Relaxed structures from a DFT study of these cases:
- tetrakis(dimethylamido)hafnium adsorbed on a full inhibitor layer of butyl(dimethylamino)dimethylsilane (bound by SiMe2(nBu)(NMe2) + H* → SiC6H15* + C2H7N; 2.1 per nm²) on amorphous SiO2 with 4.1 OH per nm²
- the reaction O-H* + Hf(NMe2)4 → O-Hf(NMe2)3* + HNMe2 (Hf(NMe2)4 = tetrakis(dimethylamido)hafnium) at a full inhibitor layer of butyl(dimethylamino)dimethylsilane (bound by SiMe2(nBu)(NMe2) + H* → SiC6H15* + C2H7N; 2.1 per nm²) on amorphous SiO2 with 4.1 OH per nm²
- the reaction O-[C6H15Si]* + Hf(NMe2)4 → O-Hf(NMe2)3* + [C6H15Si]NMe2 (Hf(NMe2)4 = tetrakis(dimethylamido)hafnium) at a full inhibitor layer of butyl(dimethylamino)dimethylsilane (bound by SiMe2(nBu)(NMe2) + H* → SiC6H15* + C2H7N; 2.1 per nm²) on amorphous SiO2 with 4.1 OH per nm²
- tetrakis(dimethylamido)hafnium adsorbed on a full inhibitor layer of butyl(dimethylamino)dimethylsilane (bound by SiMe2(nBu)(NMe2) + H* → SiC6H15* + C2H7N; 2.1 per nm²), less one molecule per cell, on amorphous SiO2 with 4.1 OH per nm²
- the reaction O-H* + Hf(NMe2)4 → O-Hf(NMe2)3* + HNMe2 (Hf(NMe2)4 = tetrakis(dimethylamido)hafnium) at a full inhibitor layer of butyl(dimethylamino)dimethylsilane (bound by SiMe2(nBu)(NMe2) + H* → SiC6H15* + C2H7N; 2.1 per nm²), less one molecule per cell, on amorphous SiO2 with 4.1 OH per nm²
- the reaction O-[C6H15Si]* + Hf(NMe2)4 → O-Hf(NMe2)3* + [C6H15Si]NMe2 (Hf(NMe2)4 = tetrakis(dimethylamido)hafnium) at a full inhibitor layer of butyl(dimethylamino)dimethylsilane (bound by SiMe2(nBu)(NMe2) + H* → SiC6H15* + C2H7N; 2.1 per nm²), less one molecule per cell, on amorphous SiO2 with 4.1 OH per nm²

They can include metastable forms and reference structures, such as a clean host or a free molecule. Learned potentials proposed many of the starting structures, and made any amorphous part.

A slab (C20H64HfN4O60Si31), relaxed in r2SCAN+rVV10 with the first 34 atoms held:
180
Lattice="12.0481 0 0 -0.1842 12.0409 0 0 0 30" pbc="T T F"
H 6.495 8.504 6
H 1.397 2.37 6.221
H 5.891 4.253 6.189
H 11.44 11.547 6.236
O 0.269 11.591 6.618
O 0.771 2.226 6.933
O 8.161 3.645 7.092
H 10.633 4.226 7.212
Si 6.606 3.958 7.436
Si 6.571 8.685 7.449
Si 0.771 0.764 7.654
O 7.192 10.182 7.744
H 2.94 4.14 7.884
Si 9.444 3.98 8.027
O 5.941 2.668 8.148
O 7.549 7.546 8.092
O 5.076 8.57 8.086
O 2.237 0.405 8.21
O 6.488 5.182 8.481
O 9.145 0.083 8.704
O 11.695 0.874 8.784
O 9.067 5.368 8.81
O 3.884 10.753 8.875
O 9.703 2.679 8.951
Si 7.654 6.183 8.968
Si 7.948 10.878 9.001
Si 3.326 0.06 9.346
Si 10.2 1.178 9.301
Si 4.285 9.267 9.312
O 8.806 9.659 9.647
O 2.968 8.441 9.835
O 6.863 11.426 10.101
O 5.329 9.28 10.562
O 2.308 11.819 10.685
Si 3.016 4.299 9.336
O 2.999 5.894 9.48
O 4.474 1.165 9.664
Si 5.37 2.516 9.665
O 4.389 3.748 9.991
O 1.809 3.6 10.164
O 7.335 6.453 10.53
Si 2.84 7.027 10.59
O 6.576 2.639 10.761
O 10.349 1.078 10.902
Si 9.185 9.496 11.222
O 1.407 6.793 11.324
O 10.656 10.06 11.489
O 11.762 3.234 11.587
O 4.131 7.037 11.589
Si 1.329 3.313 11.688
O 9.022 7.982 11.739
Si 7.084 11.5 11.702
O 9.095 3.149 11.863
Si 4.978 8.398 11.916
O 7.967 0.862 12.022
Si 10.508 2.292 11.965
Si 7.618 2.429 11.986
Si 7.686 7.09 11.97
Si 2.006 0.299 12.131
O 8.134 10.352 12.103
O 2.017 1.932 12.221
O 0.301 11.879 12.336
O 6.412 7.956 12.513
O 1.724 4.577 12.661
O 5.814 11.387 12.694
Si 1.181 6.114 12.792
Si 11.413 10.654 12.788
O 4.004 9.257 12.872
O 8.008 5.983 13.082
O 0.321 9.421 13.24
O 2.735 11.609 13.251
O 11.736 6.089 13.442
O 10.782 1.78 13.456
O 7.062 2.802 13.454
H 9.358 3.865 13.63
O 1.935 7.199 13.761
H 4.855 5.74 13.882
Si 3.38 10.292 13.95
O 10.36 11.239 13.888
Si 1.145 8.532 14.311
H 8.012 10.524 14.422
Si 5.93 11.363 14.351
O 9.334 4.233 14.524
Si 10.293 0.701 14.582
H 3.145 1.877 14.569
Si 8.601 5.682 14.562
H 5.054 4.169 14.658
O 8.709 1.051 14.76
Si 7.344 1.925 14.83
C 4.775 5.209 14.835
O 7.138 10.402 14.807
O 6.169 0.82 14.911
O 2.293 9.515 14.88
O 4.558 10.751 14.933
Si 11.333 6.543 14.982
O 9.734 6.769 14.998
H 3.723 5.228 15.124
H 5.907 8.258 15.1
O 0.017 7.978 15.331
H 1.991 3.842 15.456
C 3.186 2.054 15.643
O 7.452 5.649 15.677
H 4.168 2.475 15.873
O 11.066 0.77 15.959
H 3.147 1.079 16.142
H 1.095 2.481 16.052
O 7.132 2.854 16.12
C 2.074 2.977 16.123
H 7.446 3.767 16.057
O 11.874 5.505 16.084
Si 5.873 6.014 16.104
C 5.646 7.849 16.076
H 8.664 9.22 16.16
H 4.604 8.111 16.281
H 0.331 10.732 16.389
H 2.698 6.526 16.524
H 10.364 9.527 16.511
H 6.271 8.361 16.811
H 10.508 3.191 16.892
C 9.363 9.521 16.949
H 1.076 0.795 17.183
H 1.886 10.605 17.235
H 1.82 7.862 17.268
H 6.936 10.552 17.331
H 8.92 3.778 17.385
C 2.085 6.81 17.382
C 0.82 10.818 17.359
H 3.182 4.142 17.537
N 9.022 10.808 17.515
C 2.337 3.445 17.552
Si 0.569 5.731 17.564
C 9.838 3.303 17.746
H 9.334 8.722 17.709
C 5.726 5.363 17.85
N 0.776 0.131 17.895
Hf 10.482 0.287 17.938
H 5.711 4.267 17.853
H 2.69 2.59 18.14
H 0.394 10.087 18.052
C 7.691 10.798 18.088
H 0.301 3.373 18.282
C 1.133 4.084 18.251
H 4.761 5.685 18.258
H 2.708 6.723 18.276
H 11.298 7.647 18.347
N 9.557 2.035 18.384
H 7.816 5.488 18.391
H 10.292 4.004 18.461
H 7.436 11.777 18.501
H 10.429 6.159 18.707
C 11.42 6.615 18.688
H 6.931 6.967 18.682
C 6.856 5.875 18.753
H 2.633 0.23 18.919
H 7.606 10.056 18.901
H 7.593 2.516 18.981
C 1.561 0.331 19.121
H 1.388 4.29 19.3
C 8.555 2.206 19.416
H 1.361 1.318 19.534
H 11.793 6.652 19.715
H 10.038 9.726 19.687
H 1.072 11.625 19.851
N 10.47 11.765 19.947
H 8.406 1.279 19.972
H 8.854 2.983 20.137
C 6.692 5.492 20.219
H 6.598 4.403 20.297
C 10.353 10.421 20.468
H 11.104 1.656 20.642
H 5.751 5.909 20.596
H 8.796 5.536 20.734
H 11.305 10.047 20.889
C 10.997 0.635 21.018
H 7.961 7.062 21.013
C 7.855 5.975 21.074
H 9.615 10.364 21.285
H 11.937 0.363 21.529
H 10.217 0.649 21.796
H 7.725 5.71 22.125

A slab (C18H57HfN3O60Si31), relaxed in r2SCAN+rVV10 with the first 34 atoms held:
170
Lattice="12.0481 0 0 -0.1842 12.0409 0 0 0 30" pbc="T T F"
H 6.495 8.504 6
H 1.397 2.37 6.221
H 5.891 4.253 6.189
H 11.44 11.547 6.236
O 0.269 11.591 6.618
O 0.771 2.226 6.933
O 8.161 3.645 7.092
H 10.633 4.226 7.212
Si 6.606 3.958 7.436
Si 6.571 8.685 7.449
Si 0.771 0.764 7.654
O 7.192 10.182 7.744
H 2.94 4.14 7.884
Si 9.444 3.98 8.027
O 5.941 2.668 8.148
O 7.549 7.546 8.092
O 5.076 8.57 8.086
O 2.237 0.405 8.21
O 6.488 5.182 8.481
O 9.145 0.083 8.704
O 11.695 0.874 8.784
O 9.067 5.368 8.81
O 3.884 10.753 8.875
O 9.703 2.679 8.951
Si 7.654 6.183 8.968
Si 7.948 10.878 9.001
Si 3.326 0.06 9.346
Si 10.2 1.178 9.301
Si 4.285 9.267 9.312
O 8.806 9.659 9.647
O 2.968 8.441 9.835
O 6.863 11.426 10.101
O 5.329 9.28 10.562
O 2.308 11.819 10.685
Si 3.02 4.297 9.335
O 3.02 5.892 9.47
O 4.477 1.162 9.664
Si 5.371 2.513 9.666
O 4.39 3.743 9.994
O 1.81 3.603 10.165
O 7.321 6.457 10.525
Si 2.852 7.023 10.581
O 6.572 2.632 10.771
O 10.345 1.075 10.902
Si 9.185 9.48 11.219
O 1.414 6.792 11.296
O 10.665 10.027 11.47
O 11.753 3.234 11.575
O 4.136 7.038 11.585
Si 1.321 3.313 11.686
O 9.009 7.971 11.744
Si 7.088 11.493 11.703
O 9.088 3.144 11.878
Si 4.973 8.404 11.92
O 7.973 0.855 12.023
Si 10.504 2.292 11.959
Si 7.613 2.419 11.996
Si 7.667 7.085 11.969
Si 2.004 0.293 12.134
O 8.141 10.346 12.106
O 1.999 1.927 12.221
O 0.303 11.853 12.328
O 6.407 7.967 12.52
O 1.699 4.58 12.656
O 5.829 11.379 12.71
Si 1.164 6.122 12.76
Si 11.423 10.619 12.768
O 3.996 9.26 12.875
O 7.961 5.96 13.07
O 0.31 9.389 13.249
O 11.692 6.147 13.337
O 2.729 11.605 13.259
O 10.792 1.767 13.447
O 7.057 2.772 13.473
H 9.345 3.868 13.652
H 4.902 5.861 13.803
O 1.924 7.18 13.751
O 10.349 11.207 13.847
Si 3.366 10.285 13.961
Si 1.137 8.506 14.325
H 7.947 10.357 14.307
Si 5.932 11.34 14.368
Si 10.291 0.659 14.53
H 3.56 2.134 14.493
H 5.022 4.241 14.49
O 9.284 4.235 14.543
Si 8.558 5.69 14.555
C 4.772 5.278 14.717
O 8.726 1.017 14.758
Si 7.363 1.899 14.843
O 7.135 10.368 14.824
Si 11.292 6.529 14.895
O 9.697 6.794 14.931
O 2.28 9.499 14.884
O 4.55 10.744 14.94
O 6.197 0.79 14.952
H 3.71 5.317 14.972
O 0.016 7.919 15.336
H 1.205 2.24 15.429
H 5.894 8.319 15.404
H 2.009 3.789 15.512
C 3.361 2.111 15.565
O 7.428 5.675 15.687
O 11.077 0.696 15.914
H 3.384 1.066 15.882
C 2.035 2.769 15.913
O 11.79 5.373 15.877
H 4.194 2.611 16.066
H 7.58 3.717 16.103
Si 5.823 5.95 16.094
O 7.243 2.813 16.157
C 5.571 7.775 16.292
H 8.56 9.076 16.286
H 4.512 7.998 16.454
H 10.28 9.154 16.701
H 2.59 5.813 16.996
H 1.608 11.641 16.967
H 6.131 8.18 17.138
C 9.267 9.27 17.1
H 11.684 2.899 17.313
C 1.793 2.8 17.418
H 1.945 9.974 17.437
H 6.983 10.625 17.436
Si 0.229 5.238 17.462
H 1.68 7.251 17.475
H 5.416 4.001 17.56
H 8.983 1.93 17.701
C 5.58 5.071 17.725
C 1.821 6.186 17.676
N 9.079 10.592 17.674
Hf 10.639 11.874 17.714
H 1.847 1.775 17.804
C 0.454 3.426 17.82
C 1.564 10.937 17.802
H 2.62 3.338 17.9
H 9.116 8.483 17.856
H 4.659 5.46 18.177
C 7.746 10.757 18.214
H 7.658 4.832 18.273
H 9.965 5.507 18.319
H 10.826 7.044 18.326
N 0.21 10.816 18.303
C 10.932 5.974 18.522
H 2.257 11.293 18.579
H 7.624 11.75 18.648
C 9.306 2.109 18.733
C 6.746 5.266 18.701
H 2.203 6.085 18.695
H 9.68 3.143 18.779
H 6.96 6.335 18.83
H 0.284 3.277 18.892
H 0.419 8.808 18.935
H 7.542 10.017 19.003
N 10.317 1.156 19.145
C 0.098 9.788 19.319
H 8.405 2.053 19.362
H 11.145 5.853 19.587
H 11.111 9.688 19.659
H 6.313 3.569 19.94
C 6.504 4.64 20.07
H 0.721 10.015 20.196
C 10.752 1.36 20.505
H 5.588 5.062 20.5
H 8.588 4.415 20.626
H 11.165 2.371 20.651
H 11.527 0.639 20.771
C 7.67 4.852 21.026
H 9.92 1.249 21.215
H 7.856 5.918 21.182
H 7.482 4.4 22.001

A slab (C20H64HfN4O60Si31), relaxed in r2SCAN+rVV10 with the first 34 atoms held:
180
Lattice="12.0481 0 0 -0.1842 12.0409 0 0 0 30" pbc="T T F"
H 6.495 8.504 6
H 1.397 2.37 6.221
H 5.891 4.253 6.189
H 11.44 11.547 6.236
O 0.269 11.591 6.618
O 0.771 2.226 6.933
O 8.161 3.645 7.092
H 10.633 4.226 7.212
Si 6.606 3.958 7.436
Si 6.571 8.685 7.449
Si 0.771 0.764 7.654
O 7.192 10.182 7.744
H 2.94 4.14 7.884
Si 9.444 3.98 8.027
O 5.941 2.668 8.148
O 7.549 7.546 8.092
O 5.076 8.57 8.086
O 2.237 0.405 8.21
O 6.488 5.182 8.481
O 9.145 0.083 8.704
O 11.695 0.874 8.784
O 9.067 5.368 8.81
O 3.884 10.753 8.875
O 9.703 2.679 8.951
Si 7.654 6.183 8.968
Si 7.948 10.878 9.001
Si 3.326 0.06 9.346
Si 10.2 1.178 9.301
Si 4.285 9.267 9.312
O 8.806 9.659 9.647
O 2.968 8.441 9.835
O 6.863 11.426 10.101
O 5.329 9.28 10.562
O 2.308 11.819 10.685
Si 3.007 4.302 9.338
O 2.982 5.894 9.5
O 4.475 1.166 9.666
Si 5.366 2.52 9.665
O 4.384 3.75 9.988
O 1.802 3.591 10.161
O 7.326 6.457 10.527
Si 2.831 7.034 10.608
O 6.569 2.646 10.769
O 10.364 1.082 10.898
Si 9.202 9.481 11.213
O 1.407 6.801 11.362
O 10.691 10.018 11.444
O 11.77 3.255 11.62
O 4.132 7.048 11.595
Si 1.343 3.323 11.696
O 9.016 7.974 11.742
Si 7.107 11.505 11.701
O 9.102 3.161 11.848
Si 10.513 2.303 11.949
Si 4.976 8.41 11.922
O 7.982 0.875 12.01
Si 7.624 2.443 11.985
Si 7.673 7.091 11.97
Si 2.026 0.302 12.138
O 8.169 10.363 12.101
O 2.013 1.931 12.218
O 0.336 11.835 12.361
O 6.417 7.982 12.516
O 1.776 4.581 12.653
O 5.863 11.386 12.722
Si 1.224 6.114 12.841
Si 11.447 10.591 12.753
O 4.016 9.284 12.875
O 7.948 5.97 13.082
O 0.321 9.356 13.235
O 2.789 11.655 13.257
O 10.765 1.735 13.425
O 7.084 2.811 13.464
H 9.429 3.943 13.572
O 11.824 6.036 13.564
H 5.413 5.777 13.788
O 2.006 7.214 13.772
O 10.338 11.17 13.806
Si 3.405 10.324 13.956
H 7.934 10.304 14.245
Si 1.186 8.528 14.33
Si 5.969 11.378 14.379
Si 10.24 0.606 14.466
O 9.415 4.291 14.473
Si 8.65 5.725 14.53
O 8.71 1.027 14.747
H 4.853 4.396 14.72
C 4.957 5.485 14.737
Si 7.367 1.939 14.838
H 3.961 5.929 14.761
O 9.724 6.909 14.815
O 6.18 0.846 14.938
O 2.301 9.563 14.87
O 7.212 10.471 14.86
O 4.592 10.759 14.943
H 2.115 3.06 15.076
H 0.366 3.351 15.062
Si 11.299 6.576 15.057
H 1.004 1.703 15.178
O 0.114 7.949 15.381
C 1.16 2.735 15.492
H 6.43 8.423 15.515
O 7.591 5.621 15.739
O 11.059 0.544 15.85
H 1.917 5.253 15.905
O 7.3 2.857 16.15
H 7.597 3.778 16.081
Si 6.027 6.066 16.149
O 11.543 5.598 16.288
C 5.933 7.904 16.335
H 4.891 8.233 16.34
H 3.765 1.058 16.373
H 10.891 1.23 16.502
H 3.357 4.456 16.543
C 2.504 5.083 16.807
H 2.645 8.007 16.922
H 10.585 9.758 16.916
H 8.812 8.271 16.981
H 4.138 2.578 17.135
H 2.888 6.038 17.16
C 3.815 1.554 17.348
H 6.394 8.253 17.263
Si 1.18 2.807 17.353
H 5.31 4.186 17.546
H 4.364 10.901 17.539
H 5.863 1.019 17.69
H 10.741 2.874 17.705
N 1.65 4.48 17.844
C 5.603 5.218 17.76
H 1.95 0.568 17.859
H 8.886 6.756 17.876
C 9.193 7.802 17.9
C 10.971 9.344 17.86
H 2.311 9.408 17.934
H 0.002 9.492 17.865
C 2.422 1.551 17.997
N 10.631 7.94 17.997
C 2.529 8.329 17.957
H 4.694 5.723 18.105
Hf -0.071 6.381 18.139
C 4.902 0.893 18.197
C 11.607 2.426 18.201
H 11.453 1.351 18.329
H 9.622 4.865 18.465
H 3.504 8.212 18.458
C 4.47 11.457 18.474
N 1.486 7.595 18.622
H 7.447 4.571 18.667
H 8.674 8.286 18.746
H 10.535 9.946 18.674
C 6.592 5.202 18.924
H 5.297 11.014 19.033
H 4.982 1.434 19.148
H 2.514 1.669 19.084
H 3.304 3.904 19.087
C 2.357 4.45 19.14
H 6.988 6.206 19.115
H 3.559 11.306 19.057
H 11.636 2.864 19.201
C 9.881 4.875 19.53
H 2.567 5.473 19.464
N 11.238 5.327 19.727
H 9.731 3.847 19.895
H 1.722 3.975 19.889
H 5.534 3.668 19.986
H 9.152 5.518 20.04
C 1.287 8.097 19.972
H 1.146 9.188 19.977
C 5.931 4.668 20.195
H 5.062 5.296 20.423
H 0.386 7.667 20.426
H 2.139 7.865 20.63
C 11.613 5.25 21.117
H 7.686 3.936 21.239
H 0.595 5.574 21.27
C 6.844 4.608 21.409
H 11.531 4.218 21.495
H 7.249 5.593 21.651
H 10.967 5.873 21.757
H 6.306 4.247 22.288

A slab (C12H43HfN3O60Si30), relaxed in r2SCAN+rVV10 with the first 34 atoms held:
149
Lattice="12.0481 0 0 -0.1842 12.0409 0 0 0 30" pbc="T T F"
H 6.495 8.504 6
H 1.397 2.37 6.221
H 5.891 4.253 6.189
H 11.44 11.547 6.235
O 0.269 11.591 6.618
O 0.771 2.226 6.933
O 8.161 3.645 7.092
H 10.633 4.226 7.212
Si 6.606 3.958 7.436
Si 6.571 8.685 7.449
Si 0.771 0.764 7.654
O 7.192 10.182 7.744
H 2.94 4.14 7.884
Si 9.444 3.98 8.027
O 5.941 2.668 8.148
O 7.549 7.546 8.092
O 5.076 8.57 8.086
O 2.237 0.405 8.21
O 6.488 5.182 8.481
O 9.145 0.083 8.704
O 11.695 0.874 8.784
O 9.067 5.368 8.81
O 3.884 10.753 8.875
O 9.703 2.679 8.951
Si 7.654 6.183 8.968
Si 7.948 10.878 9.001
Si 3.326 0.06 9.346
Si 10.2 1.178 9.301
Si 4.285 9.267 9.312
O 8.806 9.659 9.647
O 2.968 8.441 9.835
O 6.863 11.426 10.101
O 5.329 9.28 10.562
O 2.308 11.819 10.685
Si 3.021 4.3 9.334
O 2.997 5.893 9.486
O 4.472 1.167 9.662
Si 5.369 2.516 9.671
O 4.396 3.755 9.988
O 1.819 3.588 10.156
O 7.307 6.463 10.516
Si 2.836 7.031 10.592
O 6.541 2.624 10.812
O 10.338 1.068 10.896
Si 9.189 9.479 11.218
O 1.398 6.807 11.314
O 11.739 3.248 11.521
O 10.666 10.025 11.484
O 4.123 7.05 11.589
Si 1.306 3.31 11.67
O 9.013 7.965 11.733
Si 7.093 11.486 11.71
O 9.067 3.161 11.826
Si 10.484 2.318 11.909
Si 4.97 8.409 11.925
O 7.98 0.848 12.028
Si 7.613 2.411 12.014
Si 7.669 7.085 11.956
Si 2.005 0.293 12.135
O 8.149 10.342 12.108
O 1.977 1.927 12.222
O 0.309 11.839 12.317
O 6.408 7.96 12.516
O 1.664 4.577 12.647
O 5.853 11.365 12.74
Si 1.134 6.12 12.77
Si 11.442 10.606 12.777
O 3.999 9.265 12.886
O 7.975 5.932 13.024
H 5.331 5.48 13.121
O 0.311 9.364 13.252
O 2.726 11.608 13.266
O 10.755 1.806 13.395
O 11.668 6.129 13.367
O 7.145 2.739 13.53
H 9.383 3.838 13.651
O 1.906 7.158 13.775
O 10.408 11.216 13.882
H 4.959 3.988 13.983
C 4.893 5.077 14.031
H 3.834 5.344 14.027
Si 3.358 10.285 13.975
Si 1.123 8.489 14.348
H 7.961 10.323 14.443
Si 5.947 11.313 14.4
Si 10.372 0.684 14.504
O 9.338 4.239 14.527
Si 8.53 5.651 14.52
O 8.81 0.955 14.827
Si 7.454 1.851 14.895
Si 11.238 6.516 14.92
O 9.63 6.786 14.935
O 2.271 9.488 14.892
O 7.106 10.299 14.884
O 6.263 0.764 14.984
O 4.54 10.756 14.951
H 5.763 8.137 15.232
O -0.008 7.891 15.347
O 7.321 5.547 15.58
Si 5.637 5.696 15.616
O 11.34 0.798 15.768
H 4.198 7.676 15.916
O 11.65 5.374 15.963
C 5.274 7.482 15.956
H 7.566 3.701 16.137
O 7.403 2.752 16.222
H 11.351 1.591 16.361
H 5.062 3.543 16.601
C 4.943 4.578 16.938
H 3.859 4.767 16.913
H 5.63 7.783 16.945
H 1.888 6.493 17.318
H 9.43 6.964 17.434
Hf 11.464 4.603 17.757
H 0.708 0.832 17.936
H 1.542 2.392 17.94
N 11.481 2.528 17.948
H 10.266 0.792 18.072
H 9.392 2.32 18.21
C 0.675 1.854 18.331
H 6.516 4.498 18.417
C 5.437 4.694 18.377
C 1.919 6.348 18.4
H 8.036 6.407 18.356
C 9.123 6.553 18.397
C 10.32 1.809 18.479
N 9.812 5.306 18.682
H 5.3 5.719 18.746
H 2.951 6.097 18.679
N 0.996 5.305 18.805
H 1.677 7.31 18.876
H 4.949 2.698 18.984
H 3.636 3.841 19.166
H 9.33 7.306 19.171
C 4.717 3.72 19.305
H 0.782 1.792 19.424
H 10.365 1.718 19.574
H 8.371 4.5 20.004
C 9.433 4.78 19.98
H 10.005 3.88 20.225
C 1.039 5.07 20.236
H 0.322 4.295 20.527
H 2.031 4.724 20.555
C 5.073 3.906 20.772
H 9.604 5.516 20.778
H 0.802 5.978 20.809
H 6.144 3.767 20.94
H 4.816 4.913 21.111
H 4.546 3.194 21.409
